Relaxed crystal structures

Fe7O8 (P-1), relaxed in r2SCAN+U:
{"group": "P-1", "cell": {"a": 6.045, "b": 6.045, "c": 10.505, "alpha": 74.01, "beta": 73.46, "gamma": 60.71}, "sites": [["Fe", "1a", 0, 0, 0], ["Fe", "1b", 0, 0, 0.5], ["Fe", "1c", 0, 0.5, 0], ["Fe", "1d", 0.5, 0, 0], ["Fe", "1e", 0.5, 0.5, 0], ["Fe", "1f", 0.5, 0, 0.5], ["Fe", "1g", 0, 0.5, 0.5], ["Fe", "1h", 0.5, 0.5, 0.5], ["Fe", "2i", 0.2408, 0.2589, 0.2512], ["Fe", "2i", 0.251, 0.7552, 0.7514], ["Fe", "2i", 0.254, 0.752, 0.2505], ["O", "2i", 0.1161, 0.1486, 0.1183], ["O", "2i", 0.1229, 0.6558, 0.6218], ["O", "2i", 0.1305, 0.1276, 0.6073], ["O", "2i", 0.1417, 0.6378, 0.1151], ["O", "2i", 0.3516, 0.8814, 0.3812], ["O", "2i", 0.3666, 0.3745, 0.893], ["O", "2i", 0.3819, 0.3577, 0.3821], ["O", "2i", 0.3988, 0.8351, 0.8742]]}

FeOF (P63/mmc), relaxed in r2SCAN+U:
{"group": "P6_3/mmc", "cell": {"a": 3.299, "c": 7.841}, "sites": [["Fe", "2b", 0, 0, 0.25], ["O", "2c", "1/3", "2/3", 0.25], ["F", "2a", 0, 0, 0]]}

RbFeO2 (P21), relaxed in r2SCAN+U:
{"group": "P2_1", "cell": {"a": 8.55, "b": 5.848, "c": 10.344, "beta": 118.49}, "sites": [["Fe", "2a", 0.0253, 0.25, 0.1086], ["Fe", "2a", 0.4743, 0.2543, 0.3878], ["Fe", "2a", 0.8881, 0.2241, 0.3781], ["O", "2a", 0.2565, 0.3416, 0.2378], ["O", "2a", 0.8923, 0.1489, 0.2012], ["O", "2a", 0.643, 0.2422, 0.3199], ["O", "2a", 0.0654, 0.0102, 0.0075], ["O", "2a", 0.4588, -0.0236, 0.4666], ["O", "2a", 0.0029, 0.4915, 0.479], ["Rb", "2a", 0.1336, 0.7528, 0.2968], ["Rb", "2a", 0.6691, 0.7406, 0.364], ["Rb", "2a", 0.6655, 0.7972, 0.9865]]}

CsFeO2 (P21), relaxed in r2SCAN+U:
{"group": "P2_1", "cell": {"a": 8.601, "b": 6.001, "c": 10.731, "beta": 118.38}, "sites": [["Fe", "2a", 0.0203, 0.25, 0.1088], ["Fe", "2a", 0.4752, 0.255, 0.3922], ["Fe", "2a", 0.8909, 0.2383, 0.3829], ["O", "2a", 0.2564, 0.2959, 0.2387], ["O", "2a", 0.8834, 0.2087, 0.2029], ["O", "2a", 0.6492, 0.2468, 0.3335], ["O", "2a", 0.0315, 0.0016, 0.0071], ["O", "2a", 0.4823, 0.9938, 0.4862], ["O", "2a", 0.0014, 0.4931, 0.4937], ["Cs", "2a", 0.137, 0.7518, 0.2989], ["Cs", "2a", 0.654, 0.7469, 0.341], ["Cs", "2a", 0.6584, 0.7724, 0.981]]}

CsFeO2 (C2), relaxed in r2SCAN+U:
{"group": "C2", "cell": {"a": 14.62, "b": 10.724, "c": 10.367, "beta": 133.38}, "sites": [["Cs", "2a", 0, 0, 0], ["Cs", "2b", 0, 0.1436, 0.5], ["Cs", "4c", 0.172, 0.6248, 0.4444], ["Cs", "4c", 0.2174, 0.3326, 0.148], ["Fe", "2a", 0, 0.6511, 0], ["Fe", "2b", 0, 0.4994, 0.5], ["Fe", "4c", 0.1816, 0.5807, 0.9235], ["Fe", "4c", 0.2438, 0.3241, 0.8151], ["O", "4c", 0.057, 0.5441, 0.9252], ["O", "4c", 0.084, 0.6194, 0.685], ["O", "4c", 0.129, 0.3865, 0.5766], ["O", "4c", 0.1292, 0.7618, 0.1689], ["O", "4c", 0.1988, 0.1943, 0.888], ["O", "4c", 0.2127, 0.9503, 0.0271]]}

CsFeO2 (P42/mnm), relaxed in r2SCAN+U:
{"group": "P4_2/mnm", "cell": {"a": 8.4, "c": 15.194}, "sites": [["Fe", "4d", 0, 0.5, 0.25], ["Fe", "8j", 0.1548, 0.1548, 0.1189], ["O", "4e", 0, 0, 0.1336], ["O", "4f", 0.1951, 0.1951, 0], ["O", "16k", 0.3437, 0.0842, 0.1752], ["Cs", "4c", 0, 0.5, 0], ["Cs", "8j", 0.2301, 0.2301, 0.3426]]}

RbFeO2 (P42/ncm), relaxed in r2SCAN+U:
{"group": "P4_2/ncm", "origin": 2, "cell": {"a": 7.969, "c": 13.989}, "sites": [["Fe", "4b", 0.75, 0.25, 0.75], ["Fe", "8i", 0.1034, 0.1034, 0.3977], ["O", "4e", 0.25, 0.25, 0.4626], ["O", "4c", 0, 0, 0.5], ["O", "16j", 0.5604, 0.282, 0.3264], ["Rb", "4a", 0.75, 0.25, 0], ["Rb", "8i", 0.0847, 0.0847, 0.1478]]}

CsFeO2 (Pna21), relaxed in r2SCAN+U:
{"group": "Pna2_1", "cell": {"a": 14.612, "b": 8.295, "c": 7.867}, "sites": [["Cs", "4a", 0.1009, 0.1335, 0], ["Cs", "4a", 0.1052, 0.4772, 0.3168], ["Cs", "4a", 0.2512, 0.2744, 0.5981], ["Fe", "4a", 0.003, 0.2249, 0.6206], ["Fe", "4a", 0.1364, 0.5791, 0.7868], ["Fe", "4a", 0.1524, 0.8957, 0.4797], ["O", "4a", 0.0642, 0.7031, 0.9333], ["O", "4a", 0.0684, 0.4053, 0.6992], ["O", "4a", 0.081, 0.8329, 0.2906], ["O", "4a", 0.0868, 0.058, 0.5904], ["O", "4a", 0.1813, 0.7021, 0.601], ["O", "4a", 0.2341, 0.48, 0.9064]]}

KFeO2 (Pna21), relaxed in r2SCAN+U:
{"group": "Pna2_1", "cell": {"a": 13.634, "b": 8.24, "c": 7.028}, "sites": [["K", "4a", 0.0887, 0.1496, 0], ["K", "4a", 0.1103, 0.5074, 0.2675], ["K", "4a", 0.2392, 0.2812, 0.538], ["Fe", "4a", 0.0037, 0.2095, 0.5592], ["Fe", "4a", 0.1267, 0.5818, 0.7375], ["Fe", "4a", 0.1689, 0.8905, 0.4519], ["O", "4a", 0.0353, 0.7343, 0.8149], ["O", "4a", 0.0628, 0.403, 0.6352], ["O", "4a", 0.1013, 0.8409, 0.2232], ["O", "4a", 0.0977, 0.0488, 0.5787], ["O", "4a", 0.2061, 0.6816, 0.5493], ["O", "4a", 0.2079, 0.4896, 0.9223]]}

RbFeO2 (P42/mnm), relaxed in r2SCAN+U:
{"group": "P4_2/mnm", "cell": {"a": 8.407, "c": 14.929}, "sites": [["Fe", "4d", 0, 0.5, 0.25], ["Fe", "8j", 0.156, 0.156, 0.1178], ["O", "4e", 0, 0, 0.1284], ["O", "4f", 0.2041, 0.2041, 0], ["O", "16k", 0.3426, 0.0807, 0.1741], ["Rb", "4c", 0, 0.5, 0], ["Rb", "8j", 0.2609, 0.2609, 0.33]]}

TlFeO2 (P42/mnm), relaxed in r2SCAN+U:
{"group": "P4_2/mnm", "cell": {"a": 8.455, "c": 14.533}, "sites": [["Fe", "4d", 0, 0.5, 0.25], ["Fe", "8j", 0.1549, 0.1549, 0.1226], ["O", "4e", 0, 0, 0.1533], ["O", "4f", 0.1865, 0.1865, 0], ["O", "16k", 0.344, 0.0887, 0.1765], ["Tl", "4c", 0, 0.5, 0], ["Tl", "8j", 0.2778, 0.2778, 0.3307]]}

TlFeO2 (P21), relaxed in r2SCAN+U:
{"group": "P2_1", "cell": {"a": 8.18, "b": 5.849, "c": 10.416, "beta": 119.22}, "sites": [["Fe", "2a", 0.0295, 0.2537, 0.1035], ["Fe", "2a", 0.4727, 0.25, 0.3944], ["Fe", "2a", 0.8903, 0.1834, 0.3781], ["O", "2a", 0.275, 0.363, 0.2221], ["O", "2a", 0.919, 0.1703, 0.2136], ["O", "2a", 0.6296, 0.151, 0.3178], ["O", "2a", 0.093, -0.0165, 0.0366], ["O", "2a", 0.4165, 0.9943, 0.4738], ["O", "2a", 0.0013, 0.4266, 0.5047], ["Tl", "2a", 0.1099, 0.7621, 0.2827], ["Tl", "2a", 0.6632, 0.7001, 0.3284], ["Tl", "2a", 0.6132, 0.6947, 0.9466]]}

TlFeO2 (P21), relaxed in r2SCAN+U:
{"group": "P2_1", "cell": {"a": 8.175, "b": 5.798, "c": 9.534, "beta": 108.18}, "sites": [["Tl", "2a", 0.1671, 0, 0.055], ["Tl", "2a", 0.1953, 0.4907, 0.3044], ["Tl", "2a", 0.3107, 0.9223, 0.7192], ["Fe", "2a", 0.0147, 0.4672, 0.6145], ["Fe", "2a", 0.4182, 0.9639, 0.3965], ["Fe", "2a", 0.4267, 0.4284, 0.8929], ["O", "2a", 0.0268, 0.671, 0.4661], ["O", "2a", 0.1813, 0.0484, 0.3259], ["O", "2a", 0.2055, 0.5006, 0.7796], ["O", "2a", 0.4419, 0.8294, 0.2267], ["O", "2a", 0.4473, 0.2019, 0.0371], ["O", "2a", 0.4645, 0.7413, 0.5449]]}

CsFeO2 (P21), relaxed in r2SCAN:
{"group": "P2_1", "cell": {"a": 8.577, "b": 5.972, "c": 10.7, "beta": 118.36}, "sites": [["Fe", "2a", 0.0188, 0.25, 0.109], ["Fe", "2a", 0.4753, 0.2544, 0.3924], ["Fe", "2a", 0.8906, 0.2427, 0.3835], ["O", "2a", 0.2546, 0.2764, 0.2409], ["O", "2a", 0.8794, 0.2166, 0.2017], ["O", "2a", 0.6502, 0.2503, 0.3359], ["O", "2a", 0.0185, 0.0035, 0.0023], ["O", "2a", 0.4907, 0.9984, 0.4927], ["O", "2a", 0.0011, 0.4966, 0.4947], ["Cs", "2a", 0.14, 0.7533, 0.2996], ["Cs", "2a", 0.655, 0.75, 0.3411], ["Cs", "2a", 0.6625, 0.7784, 0.982]]}

CsFeO2 (Cmce), relaxed in r2SCAN+U:
{"group": "Cmce", "cell": {"a": 6.093, "b": 12.511, "c": 8.313}, "sites": [["Cs", "8f", 0, 0.3345, 0.0684], ["Fe", "8f", 0, 0.0473, 0.1408], ["O", "8e", 0.25, 0.0894, 0.25], ["O", "8f", 0, 0.401, 0.425]]}

CsFeO2 (C2/c), relaxed in r2SCAN+U:
{"group": "C2/c", "cell": {"a": 6.718, "b": 10.725, "c": 5.054, "beta": 111.43}, "sites": [["Cs", "4e", 0, 0.3466, 0.25], ["Fe", "4e", 0, 0.9923, 0.25], ["O", "8f", 0.1628, 0.0895, 0.0905]]}

KFeO2 (C2/c), relaxed in r2SCAN+U:
{"group": "C2/c", "cell": {"a": 7.39, "b": 8.936, "c": 5.15, "beta": 123.66}, "sites": [["K", "4e", 0, 0.3583, 0.25], ["Fe", "4e", 0, 0.9769, 0.25], ["O", "8f", 0.1671, 0.1013, 0.1574]]}
